Relaxed surfaces of ScGe3 (Cmcm)

Miller indices refer to the conventional cell with roughly a = 3.9 Å, b = 19.6 Å, c = 3.8 Å. A slab's termination, or an adsorbate's site, needn't be the most stable one. Unless it was free, the lattice is the bulk crystal's, which may come from another functional.

A (131) slab (30 Ge and 10 Sc atoms), relaxed in r2SCAN:
40
Lattice="5.4515 0 0 1.3128 10.7518 0 0 0 25.9441" pbc="T T F"
Ge 0.856 2.588 7.493
Ge 3.416 2.624 7.468
Ge 3.474 10.116 7.518
Sc 4.849 0.158 7.972
Sc 4.742 7.528 8.14
Ge 2.021 8.266 8.155
Ge 0.691 4.944 8.383
Ge 3.493 4.947 8.361
Ge 3.426 1.631 9.917
Ge 0.743 1.626 9.955
Ge 6.163 9.182 10.171
Sc 2.097 6.427 10.39
Sc 3.394 9.905 10.469
Ge 0.707 3.954 10.842
Ge 4.81 7.156 10.829
Ge 3.477 3.967 10.851
Ge 3.483 0.57 12.522
Ge 0.785 0.607 12.565
Ge 3.448 8.164 12.699
Sc 4.863 5.364 12.984
Sc 6.174 8.885 12.96
Ge 2.137 6.085 13.245
Ge 0.79 2.927 13.422
Ge 3.487 2.89 13.379
Ge 6.226 7.093 15.115
Ge 2.108 10.282 15.093
Ge 4.878 10.295 15.102
Sc 2.191 4.344 15.475
Sc 3.488 7.822 15.554
Ge 4.874 5.067 15.773
Ge 0.846 1.866 16.027
Ge 3.529 1.872 15.989
Ge 2.092 9.302 17.583
Ge 4.894 9.305 17.561
Ge 3.564 5.983 17.789
Sc 0.843 6.721 17.805
Sc 4.875 3.339 17.972
Ge 2.111 4.133 18.427
Ge 0.857 0.873 18.476
Ge 3.417 0.909 18.451

A (010) slab (12 Ge and 4 Sc atoms), relaxed in r2SCAN with the first 8 atoms held:
16
Lattice="3.8311 0 0 0 3.8783 0 0 0 32.6959" pbc="T T F"
Ge 2.873 0 12.806
Ge 0.958 1.939 12.775
Ge 2.873 0 15.302
Ge 0.958 1.939 15.271
Sc 2.873 1.939 17.394
Ge 0.958 0 18.185
Ge 2.873 0 19.836
Sc 0.958 1.939 20.627
Sc 2.873 0 7.835
Ge 0.958 1.939 8.08
Ge 2.873 1.939 9.906
Sc 0.958 0 10.695
Ge 0.958 0 22.738
Ge 2.873 1.939 22.787
Ge 0.958 0 25.259
Ge 2.873 1.939 25.299

A (021) slab (18 Ge and 6 Sc atoms), relaxed in r2SCAN:
24
Lattice="3.8783 0 0 1.9392 10.6567 0 0 0 24.7236" pbc="T T F"
Ge 1.939 1.78 7.41
Ge 1.939 7.88 7.604
Ge 1.941 4.066 8.408
Sc 3.878 9.76 8.449
Ge 3.878 1.078 9.129
Sc 3.878 6.176 9.054
Ge 3.88 3.405 10.023
Ge 1.938 8.276 10.012
Ge 1.938 0.396 11.024
Ge 1.94 6.07 11.173
Ge 1.94 2.704 11.928
Sc 3.878 8.403 12.057
Sc 3.878 4.646 12.667
Ge 1.938 10.346 12.796
Ge 1.939 6.98 13.551
Ge 3.879 1.997 13.699
Ge 1.94 4.773 14.711
Ge 3.877 9.644 14.7
Ge 1.939 1.315 15.595
Sc 3.879 6.874 15.67
Sc 3.879 3.289 16.275
Ge 1.937 8.983 16.315
Ge 1.939 5.17 17.12
Ge 3.878 0.613 17.313

A (130) slab (24 Ge and 8 Sc atoms), relaxed in r2SCAN:
32
Lattice="3.8311 0 0 0 11.5209 0 0 0 27.8925" pbc="T T F"
Ge 2.873 8.423 7.456
Ge 2.873 2.573 8.32
Sc 2.873 11.063 8.306
Ge 2.873 6.28 8.776
Ge 0.958 9.231 9.092
Ge 0.958 1.315 9.273
Sc 0.958 4.302 9.733
Ge 0.958 7.087 10.359
Ge 2.873 10.253 10.901
Sc 2.873 1.541 11.388
Ge 2.873 4.637 11.794
Ge 2.873 8.098 12.115
Ge 0.958 11.232 12.5
Ge 0.958 3.209 12.64
Sc 0.958 6.273 13.169
Ge 0.958 9.061 13.753
Ge 2.873 0.731 14.14
Sc 2.873 3.519 14.724
Ge 2.873 6.583 15.252
Ge 2.873 10.081 15.392
Ge 0.958 1.694 15.777
Ge 0.958 5.155 16.098
Sc 0.958 8.251 16.504
Ge 0.958 11.06 16.991
Ge 2.873 2.705 17.533
Sc 2.873 5.49 18.16
Ge 2.873 8.477 18.619
Ge 2.873 0.56 18.801
Ge 0.958 3.511 19.116
Ge 0.958 7.219 19.573
Sc 0.958 10.25 19.587
Ge 0.958 1.369 20.436

A (151) slab (30 Ge and 10 Sc atoms), relaxed in r2SCAN:
40
Lattice="5.4515 0 0 -1.4464 12.0547 0 0 0 24.7484" pbc="T T F"
Ge 1.482 5.072 7.028
Sc -0.719 6.783 7.625
Ge 3.412 9.394 7.63
Ge 3.709 4.24 7.661
Ge 1.983 7.419 7.896
Ge 0.765 0.377 8.204
Ge 3.69 0.202 8.329
Sc 0.675 9.918 8.307
Ge 3.514 2.509 9.447
Ge 0.881 2.373 9.709
Sc 1.989 5.07 9.919
Ge 4.731 5.572 10.082
Ge 0.663 7.726 10.095
Ge -0.796 10.975 10.414
Sc 3.385 8.367 10.466
Ge 2.029 10.884 10.582
Ge 0.823 0.948 11.882
Ge 3.486 0.899 11.946
Sc 4.853 3.416 11.902
Ge 3.499 6.169 12.237
Ge 2.086 4.075 12.512
Sc 0.732 6.828 12.847
Ge 2.099 9.345 12.803
Ge -0.69 9.296 12.867
Ge 2.11 11.415 14.166
Sc 2.201 1.877 14.282
Ge -0.517 11.324 14.335
Ge 4.922 2.518 14.653
Ge 0.854 4.672 14.667
Sc 3.596 5.174 14.829
Ge -0.748 7.871 15.039
Ge 2.071 7.735 15.301
Sc 4.91 0.326 16.441
Ge 1.895 10.042 16.419
Ge -0.632 9.867 16.545
Ge 3.603 2.825 16.853
Ge 2.173 0.85 17.118
Sc 0.852 3.462 17.123
Ge 1.876 6.005 17.088
Ge 4.103 5.172 17.72

A (261) slab (42 Ge and 14 Sc atoms), relaxed in r2SCAN:
56
Lattice="8.5878 0 0 -2.6272 11.2173 0 0 0 26.0389" pbc="T T F"
Ge 6.239 2.594 7.437
Sc 7.076 0.056 8.195
Ge -1.657 10.043 8.314
Ge 0.103 2.305 8.415
Ge 5.159 8.395 8.425
Ge 6.112 4.793 8.614
Sc -1.001 7.277 9
Ge 2.541 1.859 9.064
Ge -0.051 4.568 9.423
Sc 0.787 10.419 9.628
Ge 5.211 1.497 9.653
Ge 1.642 7.528 9.766
Ge 3.383 9.329 9.856
Ge 2.697 4.105 10.17
Sc 4.331 6.415 10.336
Ge 7.788 1.084 10.616
Ge 5.226 3.72 10.836
Sc 5.978 9.641 11.115
Ge 1.765 0.687 11.322
Ge 0.006 8.5 11.502
Ge 6.861 6.663 11.553
Ge 7.785 3.349 11.652
Sc 0.949 5.621 11.842
Ge 4.346 0.287 12.041
Ge 1.821 2.968 12.367
Sc 2.595 8.85 12.552
Ge 4.293 11.116 12.894
Ge 3.515 5.86 12.984
Ge 4.379 2.512 13.145
Ge 5.158 7.768 13.055
Sc 6.077 4.779 13.487
Ge -1.737 10.661 13.672
Ge 6.954 2.124 13.998
Sc -0.864 8.007 14.197
Ge 0.888 10.28 14.387
Ge 0.079 5.128 14.537
Ge 1.812 6.965 14.486
Ge 0.947 1.724 14.717
Sc 2.694 3.987 14.924
Ge 3.446 9.908 15.203
Ge 3.512 1.327 15.423
Sc 4.342 7.213 15.703
Ge 5.975 9.523 15.869
Ge 5.289 4.299 16.183
Ge 7.03 6.101 16.273
Ge 6.089 0.914 16.386
Sc -0.702 3.209 16.411
Ge 0.136 9.06 16.616
Ge 0.171 0.552 16.975
Sc 1.086 6.351 17.039
Ge 2.561 8.835 17.425
Ge 2.609 0.106 17.624
Ge 3.513 5.233 17.614
Ge 1.742 3.585 17.725
Sc 4.224 2.355 17.843
Ge 2.433 11.034 18.602

A (010) slab (12 Ge and 4 Sc atoms), relaxed in r2SCAN:
16
Lattice="3.8311 0 0 0 3.8783 0 0 0 32.3232" pbc="T T F"
Ge 2.873 1.939 7.448
Ge 0.958 0 7.461
Sc 2.873 0 9.716
Ge 0.958 1.939 10.287
Ge 2.873 1.939 12.014
Sc 0.958 0 12.809
Ge 2.873 0 14.925
Ge 0.958 1.939 14.904
Ge 2.873 0 17.419
Ge 0.958 1.939 17.398
Sc 2.873 1.939 19.514
Ge 0.958 0 20.31
Ge 2.873 0 22.036
Sc 0.958 1.939 22.607
Ge 0.958 0 24.875
Ge 2.873 1.939 24.862

A (192) slab (48 Ge and 16 Sc atoms), relaxed in r2SCAN:
64
Lattice="8.6512 0 0 1.6544 12.5944 0 0 0 26.2321" pbc="T T F"
Ge 7.563 12.485 7.809
Ge 2.953 9.341 8.021
Ge 3.871 4.528 8.389
Sc 5.468 10.6 8.356
Sc 4.628 7.238 8.776
Ge 7.146 8.304 8.765
Ge 2.889 0.676 8.921
Ge 0.999 2.446 9.021
Ge 7.455 1.238 9.116
Ge 8.188 10.44 9.108
Ge 6.323 5.035 9.376
Sc 2.114 11.603 9.479
Ge 8.771 5.57 9.999
Sc 1.127 8.217 10.026
Ge 3.952 2.675 10.088
Ge 3.723 9.317 10.379
Ge 2.862 5.979 10.475
Ge 6.414 2.933 10.714
Sc 5.456 0.187 10.803
Ge 4.601 11.565 10.801
Ge 5.507 6.563 11.341
Ge 9.022 3.494 11.405
Sc 6.372 9.27 11.479
Ge 8.896 10.475 11.585
Ge 8.101 0.209 11.792
Sc 2.001 1.338 12.041
Ge 2.896 4.035 12.042
Ge 8.055 7.082 12
Ge 1.961 7.577 12.706
Sc 2.821 10.311 12.831
Ge 5.491 4.594 12.853
Ge 4.588 1.274 13.138
Ge 5.465 11.426 13.094
Sc 7.232 2.389 13.401
Ge 4.562 8.106 13.379
Ge 8.092 5.123 13.526
Ge 1.998 5.618 14.232
Ge 7.157 8.665 14.191
Sc 8.052 11.363 14.191
Ge 1.952 12.491 14.44
Ge 1.157 2.225 14.647
Sc 3.681 3.43 14.753
Ge 9.682 9.206 14.827
Ge 4.547 6.137 14.891
Ge 5.452 1.135 15.431
Sc 4.597 12.513 15.429
Ge 3.639 9.767 15.518
Ge 7.191 6.721 15.757
Ge 6.33 3.383 15.853
Ge 6.101 10.025 16.144
Sc 8.926 4.483 16.206
Ge 1.282 7.13 16.234
Sc 7.939 1.097 16.753
Ge 3.73 7.665 16.856
Ge 1.865 2.26 17.124
Ge 2.598 11.462 17.116
Ge 9.054 10.254 17.211
Ge 7.164 12.024 17.311
Ge 2.907 4.396 17.467
Sc 5.425 5.462 17.457
Ge 6.182 8.173 17.844
Sc 4.585 2.1 17.876
Ge 7.1 3.359 18.211
Ge 2.49 0.215 18.423

A (1 13 1) slab (48 Ge and 16 Sc atoms), relaxed in r2SCAN:
64
Lattice="5.4515 0 0 -1.58 20.3161 0 0 0 25.0561" pbc="T T F"
Ge -0.918 19.214 7.739
Ge -0.781 13.369 7.808
Ge 1.982 19.453 7.769
Sc 4.656 3.663 7.908
Ge 1.956 13.475 7.871
Ge 1.903 3.945 8.088
Sc 3.329 8.594 8.52
Ge 0.609 9.106 8.576
Ge 3.369 5.874 8.697
Ge 1.857 17.204 8.948
Sc 2.01 1.189 8.961
Ge 2.069 11.221 9.033
Ge -1.003 17.066 8.99
Ge -0.845 11.184 9.09
Ge 4.738 1.417 9.362
Sc 0.653 6.181 9.691
Ge -0.808 14.597 10.001
Ge 1.902 14.578 10.128
Ge 0.651 3.434 10.345
Sc 3.243 19.233 10.484
Ge 0.516 19.423 10.74
Ge 2.01 8.313 10.909
Ge 4.68 8.258 10.897
Sc 3.348 3.876 10.979
Ge -0.693 12.126 11.435
Ge 1.934 12.146 11.372
Sc 0.56 16.717 11.445
Ge 3.449 1.141 11.627
Ge 3.251 17.069 12.112
Ge 2.003 5.963 12.192
Ge 4.813 5.945 12.256
Sc 0.717 1.5 12.429
Sc 3.354 14.291 12.627
Ge -0.741 9.846 12.8
Ge 2.069 9.827 12.864
Ge -0.759 19.037 12.944
Ge 0.622 14.649 13.429
Ge 4.765 3.664 13.621
Sc 1.932 19.39 13.611
Ge 2.138 3.645 13.684
Ge 2.062 7.477 14.148
Sc 0.723 11.914 14.078
Ge 4.843 7.533 14.159
Ge 1.976 16.684 14.316
Sc -0.752 16.874 14.572
Ge 3.421 12.357 14.711
Ge 2.17 1.212 14.928
Ge 4.88 1.194 15.055
Sc 3.419 9.61 15.365
Ge -0.666 14.373 15.694
Ge 2.002 4.57 16.024
Ge 4.916 4.607 15.966
Sc 2.062 14.602 16.096
Ge 0.635 18.903 16.108
Ge 3.495 19.041 16.067
Ge 0.703 9.917 16.36
Ge 3.463 6.685 16.48
Sc 0.743 7.196 16.536
Ge 2.169 11.846 16.968
Sc -0.584 12.127 17.148
Ge 2.116 2.316 17.185
Ge 4.852 2.422 17.248
Ge 0.51 16.654 17.287
Ge 3.41 16.893 17.317

A (171) slab (36 Ge and 12 Sc atoms), relaxed in r2SCAN:
48
Lattice="5.4515 0 0 1.2459 13.78 0 0 0 26.9615" pbc="T T F"
Ge 1.211 3.99 7.247
Ge 2.813 2.082 7.681
Sc 4.635 5.665 8.262
Ge 1.89 6.231 8.456
Ge 3.363 8.206 8.457
Ge 4.967 2.704 8.851
Sc 6.126 8.718 9.217
Ge 2.136 11.133 9.535
Ge 4.67 11.109 9.584
Ge 2.253 1.081 10.019
Sc 2.004 3.854 10.089
Ge 4.714 4.402 10.697
Ge 0.677 6.406 10.755
Sc 3.359 6.935 11.202
Ge 2.005 13.017 11.209
Ge 4.872 13.028 11.169
Ge 2.085 9.418 11.54
Ge 4.742 9.383 11.622
Sc 4.917 1.763 11.724
Ge 2.163 2.342 12.388
Ge 3.381 4.521 12.789
Sc 0.68 5.039 13.25
Ge 2.037 11.221 13.255
Ge 4.795 11.189 13.328
Ge 4.795 7.509 13.634
Ge 2.101 7.477 13.706
Sc 3.459 13.659 13.711
Ge 4.964 0.398 14.173
Ge 0.73 2.576 14.573
Sc 3.427 3.155 15.237
Ge 4.849 9.316 15.34
Ge 2.054 9.28 15.421
Ge 2.133 5.681 15.753
Ge 4.718 5.67 15.792
Sc 6.231 11.763 15.76
Ge 3.461 12.292 16.206
Ge 3.631 0.517 16.265
Sc 0.888 1.064 16.873
Ge 0.639 3.837 16.943
Ge 2.003 7.566 17.427
Ge 4.921 7.59 17.377
Sc 3.464 9.981 17.745
Ge 3.377 2.214 18.11
Ge 6.227 10.492 18.504
Ge 2.249 12.467 18.505
Sc 4.955 13.033 18.7
Ge 5.531 2.836 19.281
Ge 1.682 0.928 19.715

A (152) slab (42 Ge and 14 Sc atoms), relaxed in r2SCAN:
56
Lattice="8.6512 0 0 -0.0421 10.8316 0 0 0 26.1263" pbc="T T F"
Ge 0.496 9.457 7.416
Ge 8.163 3.432 8.073
Sc 1.229 1.261 8.284
Ge 0.361 7.172 8.442
Ge 2.914 9.771 8.402
Ge 3.73 2.376 8.562
Sc 1.957 4.732 8.666
Ge 5.33 10.158 9.067
Ge 2.799 7.421 9.194
Ge 4.683 4.387 9.492
Sc 6.379 1.937 9.717
Ge 8.078 10.46 9.666
Sc 7.291 5.471 10.012
Ge 5.569 7.831 10.023
Ge 0.328 2.989 10.342
Ge 2.041 0.015 10.657
Ge 8.09 8.186 10.677
Ge 1.173 5.185 11.227
Ge 4.681 0.356 11.397
Sc 2.936 2.616 11.415
Ge 2.054 8.487 11.526
Sc 3.793 6.211 11.573
Ge 5.505 3.668 11.808
Ge 7.261 0.651 12.145
Ge 4.656 8.841 12.261
Ge 6.374 5.852 12.683
Sc 8.117 3.259 12.927
Ge 1.161 1.011 13.011
Ge 7.238 9.201 13.115
Sc 0.282 6.953 13.199
Ge 2.025 4.36 13.443
Ge 3.742 1.371 13.865
Ge 1.138 9.561 13.982
Ge 2.893 6.545 14.318
Ge 6.345 1.725 14.6
Sc 4.605 4.001 14.553
Sc 5.463 7.596 14.711
Ge 3.718 9.856 14.73
Ge 7.226 5.027 14.899
Ge 0.309 2.026 15.45
Ge 6.358 10.197 15.469
Ge 8.07 7.224 15.784
Ge 2.83 2.381 16.103
Sc 1.107 4.741 16.114
Sc 2.019 8.275 16.409
Ge 0.279 10.584 16.46
Ge 3.715 5.825 16.634
Ge 5.6 2.791 16.933
Ge 3.069 0.054 17.059
Sc 6.441 5.481 17.46
Ge 4.668 7.836 17.564
Ge 5.484 0.441 17.724
Ge 8.038 3.04 17.684
Sc 7.17 8.951 17.842
Ge 0.235 6.781 18.053
Ge 7.902 0.755 18.71

A (191) slab (42 Ge and 14 Sc atoms), relaxed in r2SCAN:
56
Lattice="5.4515 0 0 -1.5132 15.7897 0 0 0 26.8516" pbc="T T F"
Sc 4.651 4.761 7.809
Ge 4.795 1.858 8.005
Ge 1.944 5.273 7.984
Ge 2.016 12.156 8.116
Ge -0.699 12.226 8.248
Ge 3.383 7.258 8.374
Ge 2.946 0.294 8.769
Sc 0.667 7.705 9.162
Sc 2.007 2.773 9.271
Ge -0.768 10.138 9.742
Ge 2.078 10.184 9.743
Ge 2.043 13.932 9.903
Ge 4.742 3.215 10.045
Ge -0.745 13.911 10.107
Ge 0.718 5.209 10.288
Sc 4.907 0.533 10.93
Sc 3.391 5.712 10.86
Ge 2.156 0.998 11.416
Ge -0.725 8.083 11.604
Ge 2.038 8.063 11.581
Ge -0.707 11.792 11.646
Ge 1.986 11.707 11.768
Ge 3.408 3.09 12.083
Sc 0.695 14.188 12.534
Sc 0.712 3.55 12.629
Ge 3.391 14.665 13.193
Ge 4.816 5.957 13.323
Ge 2.117 5.932 13.392
Ge -0.677 9.656 13.529
Ge 2.022 9.68 13.46
Ge 0.748 0.947 13.659
Sc 3.427 12.063 14.223
Sc 3.444 1.425 14.317
Ge 0.731 12.523 14.769
Ge 2.153 3.906 15.084
Ge 4.846 3.821 15.206
Ge -0.588 7.53 15.248
Ge 2.101 7.55 15.27
Ge 1.983 14.614 15.436
Sc -0.768 15.08 15.922
Sc 0.748 9.9 15.992
Ge 3.421 10.404 16.563
Ge 4.884 1.701 16.744
Ge -0.604 12.398 16.807
Ge 2.095 1.68 16.948
Ge 2.061 5.429 17.108
Ge 4.907 5.475 17.11
Sc 2.132 12.839 17.581
Sc 3.472 7.908 17.689
Ge 1.193 15.319 18.082
Ge 0.755 8.354 18.478
Ge 4.838 3.387 18.603
Ge 2.123 3.457 18.735
Ge -0.656 13.754 18.847
Ge 2.195 10.34 18.867
Sc -0.512 10.851 19.043
